Relaxed structures from a DFT study of an O vacancy in a stack of orthorhombic Hf0.5Zr0.5O2 between TiN(111) electrodes

They can include metastable forms and reference structures, such as a clean host or a free molecule. Learned potentials proposed many of the starting structures, and made any amorphous part.

A periodic cell (Hf36N60O143Ti80Zr36, net moment 0.9 μB), relaxed in HSE06:
355
Lattice="15.1531 0 0 0 10.5307 0 -2.4378 1.1262 24.9902" pbc="T T T"
Ti 5.678 0.134 0.045
Ti 11.751 0.095 0.004
Ti 8.779 0.186 0.045
Ti 1.101 2.768 0.021
Ti 4.123 2.829 0.034
Ti 10.16 2.75 0.042
Ti 2.642 5.398 0.048
Ti 5.679 5.436 0.033
Ti 1.115 8.044 0.023
Ti 4.144 8.103 0.028
Ti 10.257 8.069 0.025
Ti 2.657 0.151 0.062
N 1.116 0.996 1.145
N 10.272 1.024 1.128
N 13.257 1.036 1.103
N 4.184 1.054 1.141
N 7.181 1.082 1.077
N 14.765 3.639 1.12
N 5.644 3.705 1.101
N 8.707 3.69 1.093
N 11.728 3.655 1.095
N 1.117 6.267 1.141
N 4.167 6.322 1.137
N 7.183 6.343 1.09
N 10.232 6.291 1.05
N 13.237 6.284 1.088
N 8.701 8.937 1.093
N 11.763 8.906 1.107
N 14.778 8.903 1.146
N 5.658 8.958 1.123
N 2.614 3.655 1.168
N 2.626 8.921 1.169
Ti 7.175 4.527 2.238
Ti 13.271 4.529 2.245
Ti 2.635 1.889 2.321
Ti 8.72 1.9 2.278
Ti 11.707 1.928 2.287
Ti 14.759 1.915 2.311
Ti 5.673 2.002 2.293
Ti 4.178 4.565 2.326
Ti 10.244 4.594 2.259
Ti 2.635 7.144 2.323
Ti 8.727 7.157 2.255
Ti 11.716 7.19 2.288
Ti 14.75 7.161 2.307
Ti 5.695 7.268 2.29
Ti 4.186 9.82 2.319
Ti 7.155 9.804 2.268
Ti 10.228 9.849 2.312
Ti 13.279 9.788 2.263
Ti 1.133 4.518 2.381
Ti 1.097 9.768 2.364
N 5.667 0.183 3.526
N 8.715 0.177 3.515
N 7.191 2.801 3.511
N 10.224 2.791 3.527
N 13.248 2.782 3.537
N 5.667 5.444 3.52
N 8.716 5.437 3.492
N 11.737 5.415 3.517
N 10.227 8.048 3.513
N 13.249 8.045 3.546
N 7.2 8.062 3.522
N 11.742 10.689 3.542
N 1.123 2.781 3.572
N 4.15 2.8 3.564
N 2.635 5.427 3.569
N 14.764 5.407 3.556
N 1.125 8.047 3.571
N 4.152 8.053 3.561
N 2.632 10.686 3.56
N 14.767 10.689 3.565
Ti 7.205 0.996 4.705
Ti 8.697 3.704 4.709
Ti 7.184 6.261 4.71
Ti 8.695 8.943 4.716
Ti 4.131 1.017 4.795
Ti 13.195 0.981 4.786
Ti 1.132 1.062 4.833
Ti 10.221 1.073 4.813
Ti 11.736 3.63 4.775
Ti -0.4 3.662 4.79
Ti 2.646 3.708 4.773
Ti 5.676 3.654 4.8
Ti 13.193 6.247 4.772
Ti 1.144 6.337 4.83
Ti 4.113 6.28 4.803
Ti 10.241 6.351 4.775
Ti -0.406 8.932 4.801
Ti 5.689 8.932 4.807
Ti 11.722 8.894 4.783
Ti 2.667 8.981 4.792
N 7.205 4.552 5.844
N 5.719 1.919 5.935
N 8.7 1.927 5.92
N 10.221 4.525 5.938
N 5.676 7.176 5.94
N 8.697 7.154 5.93
N 11.748 7.196 5.949
N 10.212 9.782 5.944
N 7.189 9.873 5.9
N -0.418 1.904 5.984
N 2.658 1.872 6.006
N 11.758 1.925 5.954
N 4.177 4.532 5.994
N 1.133 4.554 5.976
N 13.205 4.564 5.979
N 2.647 7.144 5.999
N -0.42 7.165 5.965
N 1.111 9.811 5.97
N 4.165 9.799 5.954
N 13.194 9.83 5.987
Ti 7.254 2.885 7.005
Ti 8.653 5.345 7.036
Ti 5.787 5.402 6.984
Ti 7.231 8.127 6.981
Ti 13.269 8.098 7.049
Ti 5.641 10.724 7
Ti 8.674 10.673 7.045
Ti 10.26 2.724 7.121
Ti 1.132 2.81 7.147
Ti 4.203 2.776 7.132
Ti 13.274 2.841 7.071
Ti -0.415 5.401 7.08
Ti 11.664 5.484 7.057
Ti 10.251 7.986 7.113
Ti 1.103 8.069 7.143
Ti 4.188 8.087 7.109
Ti -0.434 10.68 7.112
Ti 11.665 10.753 7.087
Ti 2.662 5.283 7.227
Ti 2.67 10.526 7.207
O 5.825 8.997 8.133
O 5.857 3.662 8.186
O 7.203 6.339 8.164
O 1.236 1.093 8.337
O -0.522 3.533 8.39
O 8.735 3.628 8.416
O 9.999 6.244 8.4
O 1.154 6.391 8.358
O -0.596 8.749 8.4
O 4.223 0.917 8.465
O 9.882 1.002 8.474
O 8.739 8.8 8.457
Zr 2.671 2.273 9.524
Zr 10.472 4.504 9.544
Zr 0.717 4.739 9.568
Zr 2.574 7.581 9.572
Zr 10.48 9.791 9.56
Zr 0.647 9.987 9.569
Zr 8.063 1.869 9.748
Zr 4.79 9.666 9.748
Zr 13.062 1.719 9.811
Zr 4.919 4.445 9.804
Zr 13.114 7.103 9.832
Zr 8.071 7.152 9.792
O 6.661 0.627 10.635
O 6.64 3.199 10.731
O 11.716 3.216 10.7
O 6.644 5.874 10.714
O 6.628 8.456 10.726
O 11.802 8.503 10.7
O 11.672 0.583 10.837
O 11.697 5.843 10.806
O 1.712 0.744 10.99
O 1.395 3.307 10.954
O -0.833 5.654 11.028
O 9.158 5.8 11.029
O 1.71 6.018 11.033
O 1.231 8.584 11.031
O 9.154 0.528 11.062
O 4.014 2.945 11.103
O 9.185 3.139 11.099
O -0.862 10.822 11.071
O 3.935 8.189 11.222
O 9.21 8.399 11.158
O -1.108 2.85 11.36
O 4.34 10.744 11.532
O 4.36 5.465 11.581
Hf 5.508 1.815 12.005
Hf 12.893 4.432 12.018
Hf 7.747 4.498 11.969
Hf 5.487 7.099 12.034
Hf 7.746 9.765 11.958
Hf 10.552 1.864 12.059
Hf 10.598 7.114 12.065
Hf 2.679 9.732 12.131
Hf 12.904 9.684 12.073
Hf 0.458 1.833 12.191
Hf 2.691 4.496 12.154
Hf 0.384 7.108 12.206
O 11.872 0.626 13.333
O 6.857 0.663 13.25
O 6.469 3.301 13.267
O 11.534 3.269 13.283
O 6.86 5.932 13.283
O 11.873 5.876 13.321
O 6.464 8.569 13.272
O 11.487 8.556 13.302
O 1.435 3.19 13.454
O 1.734 5.823 13.487
O 1.422 8.459 13.487
O 1.753 11.097 13.478
O 8.866 3.994 13.731
O 9.491 1.366 13.783
O -1.239 3.97 13.827
O 9.498 6.623 13.767
O -1.223 9.236 13.832
O 8.838 9.276 13.755
O -0.635 1.287 13.892
O 4.503 1.406 13.89
O 3.784 3.965 13.898
O -0.625 6.544 13.937
O 4.495 6.671 13.918
O 3.78 9.239 13.907
Zr 12.889 2.223 14.626
Zr 7.823 2.259 14.576
Zr 5.443 4.882 14.578
Zr 10.497 4.854 14.604
Zr 7.83 7.524 14.573
Zr 12.886 7.494 14.591
Zr 5.435 10.141 14.572
Zr 10.485 10.128 14.606
Zr 2.828 2.194 14.714
Zr 0.386 4.814 14.748
Zr 2.81 7.467 14.721
Zr 0.407 10.089 14.746
O 6.847 0.874 15.86
O 11.865 0.875 15.902
O 6.486 3.515 15.853
O 11.524 3.504 15.872
O 6.852 6.137 15.868
O 11.87 6.139 15.883
O 6.479 8.776 15.855
O 11.523 8.773 15.87
O 1.76 0.88 15.999
O 1.432 3.501 16.019
O 1.759 6.148 16.009
O 1.426 8.774 16.033
O 8.877 2.845 16.33
O 8.876 8.107 16.329
O -1.227 2.826 16.387
O 3.827 2.829 16.431
O 4.436 5.444 16.364
O 9.485 5.456 16.36
O -1.232 8.09 16.388
O 3.821 8.097 16.437
O 4.433 10.716 16.36
O 9.477 10.726 16.373
O -0.626 5.452 16.482
O -0.632 10.727 16.466
Hf 5.49 1.907 17.123
Hf 7.827 4.539 17.145
Hf 5.487 7.173 17.116
Hf 10.517 7.184 17.132
Hf 7.818 9.807 17.143
Hf 10.504 1.913 17.153
Hf 12.86 4.536 17.174
Hf 2.797 4.554 17.224
Hf 2.802 9.816 17.227
Hf 12.859 9.797 17.173
Hf 0.411 1.909 17.258
Hf 0.403 7.177 17.263
O 6.51 3.237 18.418
O 11.516 3.272 18.442
O 6.808 5.88 18.446
O 11.839 5.903 18.447
O 6.498 8.505 18.431
O 11.516 8.53 18.437
O 1.727 5.825 18.527
O 1.726 11.095 18.517
O 6.801 11.145 18.457
O 11.831 11.163 18.462
O 1.446 3.198 18.584
O 1.449 8.464 18.589
O 4.412 1.351 18.802
O 4.412 6.618 18.789
O 9.449 1.39 18.887
O -1.254 3.983 18.912
O 3.834 3.963 18.921
O 8.846 4 18.925
O 9.453 6.637 18.862
O -1.252 9.248 18.908
O 3.833 9.235 18.931
O 8.843 9.269 18.896
O -0.645 1.353 18.994
O -0.642 6.621 19.004
Zr 12.863 2.258 19.733
Zr 5.44 4.88 19.687
Zr 10.473 4.908 19.709
Zr 7.838 7.489 19.718
Zr 12.859 7.529 19.733
Zr 5.426 10.159 19.707
Zr 10.458 10.168 19.724
Zr 2.862 2.183 19.786
Zr 7.829 2.243 19.762
Zr 0.372 4.828 19.797
Zr 2.873 7.441 19.785
Zr 0.372 10.096 19.789
O 1.681 0.963 21.042
O 6.434 3.569 21.012
O 11.414 3.565 21.057
O 4.199 5.772 21.136
O 1.692 6.229 21.058
O 6.759 6.168 21.103
O 11.868 6.194 21.065
O 6.423 8.806 21.068
O 11.435 8.838 21.053
O 6.728 11.445 21.115
O 11.886 11.466 21.083
O 1.405 3.602 21.23
O 1.39 8.864 21.228
O 4.178 11.034 21.155
O 8.915 8.21 21.344
O -1.271 2.978 21.416
O 3.863 3.087 21.425
O 9.4 5.635 21.384
O -1.269 8.242 21.419
O 3.854 8.337 21.433
O 9.411 10.917 21.381
O 8.849 2.94 21.474
O -0.727 5.527 21.477
O -0.721 10.791 21.474
Hf 7.89 9.812 22.142
Hf 0.26 1.933 22.199
Hf 7.882 4.631 22.182
Hf 2.833 4.737 22.244
Hf 0.255 7.193 22.205
Hf 5.336 7.232 22.238
Hf 2.807 9.966 22.227
Hf 5.315 1.998 22.252
Hf 10.498 2.033 22.296
Hf 12.782 4.652 22.294
Hf 10.478 7.283 22.299
Hf 12.793 9.911 22.287
O 12.17 3.039 23.617
O 4.609 5.691 23.641
O 11.097 5.671 23.605
O 12.169 8.302 23.616
O 11.042 10.945 23.62
O 6.359 3.04 23.687
O 1.654 5.759 23.68
O 1.657 11.034 23.669
O 4.756 11.069 23.68
O 7.758 10.986 23.802
O 0.255 3.062 23.873
O 0.263 8.325 23.88
Ti 10.765 3.895 24.937
Ti 4.727 4.024 24.944
Ti 9.307 6.498 24.947
Ti 6.232 6.593 24.931
Ti 12.369 1.239 24.978
Ti 12.378 6.511 24.977
Ti 10.863 9.165 24.985
Ti 4.701 9.29 24.96

A periodic cell (Hf36N60O143Ti80Zr36, net moment 1 μB), relaxed in HSE06:
355
Lattice="15.1531 0 0 0 10.5307 0 -2.4378 1.1262 24.9902" pbc="T T T"
Ti 1.076 2.736 0.029
Ti 10.13 2.734 0.044
Ti 4.096 2.802 0.045
Ti 5.638 5.416 0.043
Ti 14.785 5.353 0
Ti 1.094 8.018 0.033
Ti 4.114 8.076 0.042
Ti 10.217 8.051 0.018
Ti 2.637 0.123 0.064
Ti 5.641 0.112 0.055
Ti 8.737 0.165 0.051
Ti 2.62 5.37 0.056
N 1.092 0.965 1.149
N 4.15 1.024 1.149
N 10.238 1.011 1.127
N 13.228 1.016 1.092
N 7.15 1.061 1.087
N 11.697 3.635 1.1
N 14.736 3.616 1.117
N 5.617 3.69 1.11
N 8.675 3.666 1.1
N 1.093 6.239 1.149
N 7.154 6.325 1.101
N 10.193 6.279 1.057
N 13.201 6.266 1.088
N 5.623 8.939 1.138
N 8.665 8.911 1.102
N 11.73 8.877 1.103
N 14.753 8.877 1.139
N 2.584 3.632 1.179
N 4.129 6.296 1.153
N 2.601 8.896 1.18
Ti 13.238 4.503 2.237
Ti 10.194 4.566 2.24
Ti 2.607 1.869 2.316
Ti 8.692 1.883 2.291
Ti 11.68 1.9 2.301
Ti 14.727 1.9 2.298
Ti 5.635 1.973 2.284
Ti 7.154 4.505 2.26
Ti 2.611 7.121 2.334
Ti 8.695 7.146 2.277
Ti 11.686 7.147 2.317
Ti 14.711 7.139 2.291
Ti 5.654 7.235 2.286
Ti 7.128 9.78 2.291
Ti 10.187 9.831 2.297
Ti 13.252 9.759 2.256
Ti 1.118 4.506 2.42
Ti 4.151 4.542 2.35
Ti 1.067 9.743 2.369
Ti 4.152 9.794 2.352
N 7.159 2.777 3.524
N 10.19 2.776 3.526
N 13.214 2.757 3.528
N 5.626 5.419 3.536
N 8.684 5.422 3.511
N 11.707 5.397 3.519
N 7.161 8.04 3.542
N 10.198 8.032 3.512
N 13.218 8.017 3.546
N 5.628 10.68 3.538
N 8.682 10.683 3.527
N 11.708 10.667 3.535
N 1.088 2.744 3.576
N 4.115 2.773 3.577
N 2.613 5.4 3.593
N 14.732 5.369 3.55
N 1.092 8.011 3.582
N 4.115 8.023 3.586
N 2.602 10.651 3.576
N 14.738 10.654 3.564
Ti 7.142 0.97 4.684
Ti 11.692 3.64 4.74
Ti 8.693 3.692 4.737
Ti 7.108 6.235 4.707
Ti 8.701 8.911 4.748
Ti 13.197 0.922 4.777
Ti 1.112 1.027 4.816
Ti 4.1 1.007 4.79
Ti 10.184 1.036 4.817
Ti -0.451 3.603 4.787
Ti 5.651 3.621 4.806
Ti 2.593 3.663 4.809
Ti 13.241 6.21 4.782
Ti 1.098 6.288 4.833
Ti 4.053 6.262 4.841
Ti 10.186 6.318 4.803
Ti -0.445 8.891 4.803
Ti 5.662 8.876 4.835
Ti 11.684 8.896 4.76
Ti 2.619 8.954 4.854
N 5.681 1.884 5.924
N 8.686 1.91 5.932
N 11.706 1.913 5.934
N 7.181 4.539 5.861
N 10.203 4.506 5.941
N 8.678 7.16 5.95
N 11.701 7.169 5.949
N 7.151 9.86 5.917
N -0.446 1.842 5.977
N 2.612 1.838 6.007
N 1.087 4.503 6.016
N 4.142 4.513 6.029
N 13.165 4.541 5.972
N -0.446 7.123 5.984
N 2.61 7.096 6.037
N 5.612 7.157 5.969
N 1.069 9.729 6.022
N 4.141 9.772 5.978
N 10.192 9.769 5.952
N 13.183 9.799 5.992
Ti 7.191 2.843 6.984
Ti 13.226 2.811 6.996
Ti 5.76 5.415 7.005
Ti 8.639 5.368 7.029
Ti 7.184 8.089 6.98
Ti 13.22 8.062 7.003
Ti 5.566 10.719 7.021
Ti 8.648 10.671 7.038
Ti 4.161 2.727 7.104
Ti -0.443 5.346 7.096
Ti 11.622 5.436 7.074
Ti 1.074 7.877 7.132
Ti -0.415 10.638 7.1
Ti 11.646 10.714 7.06
Ti 1.071 2.73 7.162
Ti 10.263 2.786 7.207
Ti 4.121 8.057 7.234
Ti 10.258 8.069 7.22
Ti 2.617 10.545 7.181
Ti 2.615 5.26 7.315
O 5.83 3.613 8.182
O 7.142 6.316 8.211
O 5.841 9.03 8.151
O 1.125 1.017 8.394
O -0.652 3.435 8.42
O 8.68 3.644 8.427
O 9.921 6.295 8.429
O -0.616 8.661 8.449
O 4.226 0.918 8.486
O 9.849 1.035 8.458
O 1.015 6.301 8.48
O 8.693 8.852 8.477
Zr 2.684 2.165 9.483
Zr 10.422 4.591 9.619
Zr 10.457 9.872 9.638
Zr 8.093 1.901 9.716
Zr 0.496 4.649 9.748
Zr 8.136 7.169 9.737
Zr 13.058 2.092 9.786
Zr 5.062 4.487 9.802
Zr 2.813 7.054 9.785
Zr 13.12 7.425 9.847
Zr 4.979 9.644 9.843
Zr 0.303 9.843 9.921
O 6.642 0.607 10.607
O 11.63 0.876 10.619
O 6.704 3.193 10.743
O 6.654 8.458 10.727
O 11.791 3.445 10.769
O 6.608 5.831 10.758
O 11.677 6.031 10.758
O 1.518 8.444 10.798
O 11.827 8.744 10.795
O 1.738 0.626 10.892
O -0.952 0.714 10.888
O 1.561 3.232 10.898
O -0.926 5.944 10.932
O 4.099 3.082 11.049
O 9.251 3.213 11.049
O 9.148 0.59 11.082
O 9.147 5.866 11.052
O 9.242 8.476 11.116
O -0.882 3.269 11.195
O 4.101 5.779 11.23
O 1.505 5.897 11.161
O 4.008 8.337 11.207
O 4.261 10.847 11.454
Hf 5.515 1.836 12.008
Hf 10.607 1.945 12.045
Hf 7.803 4.513 11.995
Hf 12.937 4.652 12.035
Hf 5.524 7.112 12.044
Hf 7.79 9.79 11.989
Hf 0.492 1.796 12.12
Hf 10.671 7.267 12.078
Hf 2.686 4.529 12.173
Hf 0.172 7.436 12.161
Hf 2.647 9.744 12.18
Hf 13.173 9.708 12.179
O 6.87 0.686 13.23
O 11.916 0.746 13.249
O 6.516 3.314 13.267
O 11.564 3.372 13.271
O 6.878 5.947 13.279
O 11.881 5.968 13.329
O 6.49 8.586 13.261
O 11.486 8.686 13.339
O 1.886 0.716 13.44
O 1.435 3.263 13.403
O 1.483 8.483 13.468
O 1.929 5.817 13.619
O 8.898 4.023 13.731
O -0.612 1.368 13.8
O 9.52 1.401 13.757
O 3.893 3.964 13.785
O -1.226 4.061 13.811
O 4.524 6.651 13.828
O 9.522 6.677 13.759
O 8.858 9.316 13.758
O 4.544 1.422 13.882
O -0.522 6.618 13.944
O 3.811 9.257 13.891
O -1.356 9.378 14.172
Zr 7.866 2.272 14.581
Zr 12.908 2.298 14.583
Zr 5.494 4.895 14.602
Zr 10.532 4.908 14.599
Zr 7.876 7.557 14.587
Zr 12.914 7.551 14.562
Zr 0.454 10.153 14.642
Zr 5.454 10.164 14.587
Zr 10.57 10.19 14.565
Zr 2.849 2.256 14.681
Zr 0.445 4.881 14.72
Zr 2.828 7.438 14.717
O 11.901 0.903 15.848
O 6.871 0.904 15.851
O 6.53 3.542 15.859
O 11.549 3.527 15.857
O 11.893 6.147 15.874
O 6.868 6.167 15.864
O 6.51 8.811 15.856
O 11.511 8.79 15.89
O 1.797 0.91 15.954
O 1.482 3.532 15.986
O 1.434 8.791 15.985
O 1.786 6.183 16.066
O 8.911 2.867 16.33
O 4.44 5.485 16.324
O -1.199 2.852 16.362
O 3.877 2.874 16.397
O 9.505 5.488 16.35
O 3.86 8.119 16.416
O 8.886 8.118 16.352
O 4.457 10.738 16.364
O 9.507 10.755 16.355
O -0.583 5.463 16.485
O -1.256 8.06 16.491
O -0.577 10.759 16.457
Hf 5.513 1.929 17.121
Hf 10.547 1.927 17.13
Hf 5.513 7.203 17.121
Hf 10.564 7.217 17.122
Hf 7.865 9.834 17.138
Hf 12.918 9.807 17.129
Hf 0.436 1.922 17.224
Hf 2.813 4.582 17.228
Hf 7.871 4.561 17.151
Hf 12.894 4.565 17.152
Hf 2.803 9.822 17.191
Hf 0.409 7.203 17.271
O 6.541 3.253 18.42
O 11.542 3.3 18.427
O 6.835 5.897 18.443
O 11.879 5.936 18.441
O 6.523 8.523 18.434
O 11.532 8.566 18.447
O 6.832 11.162 18.448
O 11.875 11.193 18.427
O 1.764 11.122 18.493
O 1.477 3.224 18.561
O 1.763 5.844 18.56
O 1.474 8.495 18.572
O 4.447 1.372 18.806
O 4.434 6.624 18.784
O 9.487 1.403 18.873
O -1.232 4.005 18.908
O 3.869 3.972 18.911
O 8.875 4.015 18.927
O 9.487 6.651 18.86
O 3.853 9.242 18.909
O -1.234 9.283 18.924
O 8.867 9.289 18.907
O -0.6 1.383 18.989
O -0.6 6.642 19.044
Zr 7.863 2.247 19.749
Zr 12.891 2.273 19.711
Zr 5.474 4.885 19.685
Zr 10.513 4.925 19.695
Zr 7.872 7.5 19.711
Zr 12.881 7.554 19.722
Zr 5.448 10.161 19.684
Zr 10.507 10.185 19.696
Zr 2.878 2.197 19.767
Zr 0.394 4.84 19.8
Zr 2.887 7.452 19.772
Zr 0.402 10.121 19.772
O 1.714 0.968 21.035
O 6.459 3.57 21.018
O 11.439 3.566 21.045
O 4.236 5.761 21.139
O 1.73 6.236 21.078
O 6.788 6.173 21.097
O 11.899 6.197 21.063
O 6.44 8.812 21.069
O 11.451 8.842 21.05
O 4.207 11.016 21.149
O 6.754 11.449 21.102
O 11.913 11.464 21.063
O 1.427 3.604 21.225
O 1.406 8.87 21.22
O -1.25 2.978 21.411
O 3.88 3.08 21.429
O 9.429 5.634 21.376
O -1.261 8.241 21.433
O 8.93 8.203 21.356
O 3.869 8.328 21.435
O 9.434 10.92 21.367
O 8.874 2.938 21.466
O -0.695 5.521 21.499
O -0.695 10.794 21.474
Hf 7.917 9.823 22.125
Hf 0.285 1.934 22.192
Hf 5.332 1.981 22.233
Hf 7.915 4.631 22.171
Hf 2.858 4.742 22.249
Hf 0.275 7.199 22.2
Hf 5.361 7.228 22.229
Hf 2.831 9.967 22.229
Hf 10.522 2.029 22.283
Hf 12.804 4.643 22.287
Hf 10.504 7.282 22.293
Hf 12.812 9.908 22.279
O 12.176 3.025 23.613
O 4.581 5.684 23.649
O 11.09 5.656 23.6
O 12.15 8.287 23.615
O 11.049 10.931 23.608
O 6.312 3.021 23.704
O 1.646 5.736 23.691
O 1.641 11.015 23.666
O 4.709 11.068 23.679
O 7.713 10.968 23.798
O 0.23 3.041 23.879
O 0.24 8.303 23.89
Ti 10.712 3.873 24.892
Ti 9.273 6.489 24.949
Ti 6.188 6.572 24.946
Ti 9.282 1.217 24.982
Ti 12.345 1.214 24.981
Ti 4.71 4.011 24.967
Ti 10.833 9.145 24.98
Ti 4.666 9.27 24.98
